V7CrC4O4 (Cm)

V7CrC4O4 was derived from V2CS (P63/mmc; itself a constructed crystal) by replacing S by O, then replacing 12.5% of the V by Cr in an ordered pattern.

How was it computed?
Structure relaxed by PBEsol in a DFT program. Relaxed separately: the machine-learned potential SevenNet-l3i5.

Computing times, on virtual CPUs of a shared AMD EPYC server
Method | k-points | One run
PBEsol | 10×10×10 | 3 min on 12 CPUs
SevenNet-l3i5 | n/a | under 1 s on 1 CPU
PBEsol+DMFT (w2dynamics) | 12×8×12 | not given
One run is the wall time to compute the 16-atom cell from scratch, at fixed geometry with those k-points, plus any analysis of its bands, orbitals and charges, which differs between methods. DMFT's k-points and times are for primitive cells, which can have fewer atoms, and one run covers its bands and all the iterations of its loop.

The formation energy's elemental references include diamond-cubic C. The density of states is a broadened average over interpolated bands, and can be 20% or more from the value at the Fermi level itself. The spins were started parallel, and another order may lie lower.

Where are the atoms?
data_V7CrC4O4
_symmetry_space_group_name_H-M 'Cm'
_symmetry_Int_Tables_number 8
_cell_length_a 20.131
_cell_length_b 2.907
_cell_length_c 5.046
_cell_angle_alpha 90
_cell_angle_beta 104.09
_cell_angle_gamma 90
loop_
_atom_site_label
_atom_site_fract_x
_atom_site_fract_y
_atom_site_fract_z
C1 0.9972 0 0.9934
C2 0.5025 0 0.4964
C3 0.7492 0 0.7574
C4 0.2481 0 0.2531
O1 0.3735 0 0.0431
O2 0.8736 0 0.5385
O3 0.6226 0 0.9548
O4 0.1226 0 0.445
Cr1 0.2018 0 0.875
V1 0.6963 0 0.3747
V2 0.8039 0 0.1459
V3 0.3045 0 0.6391
V4 0.9478 0 0.2859
V5 0.4467 0 0.7675
V6 0.0559 0 0.7255
V7 0.5538 0 0.2046

What does the calculation predict?
Method | Formation energy (eV/atom) | Spin moment per atom (μB) | Volume per atom (Å³) | Density of states within 0.4 eV of E_F (states/eV per atom)
PBEsol | −1.200 | 0.07 | 8.95 | 0.70
SevenNet-l3i5 | n/a | n/a | 9.94 | n/a

It has no band gap in PBEsol, and the states at the Fermi level are mainly V d. The hybrid HSE06 in a DFT program has no result, as its electronic state failed the program's own checks. Dynamical mean-field theory (PBEsol+DMFT in w2dynamics; U = 5.7 eV and J = 0.7 eV on Cr d; U = 5.8 eV and J = 0.64 eV on V d; a static U of 8 eV on O p) describes the paramagnet at 600 K. Such results depend on U and J, and some true Mott insulators stay metals. The paramagnet is a Fermi liquid. It has a mass enhancement of 1.4 and no large unscreened d moment.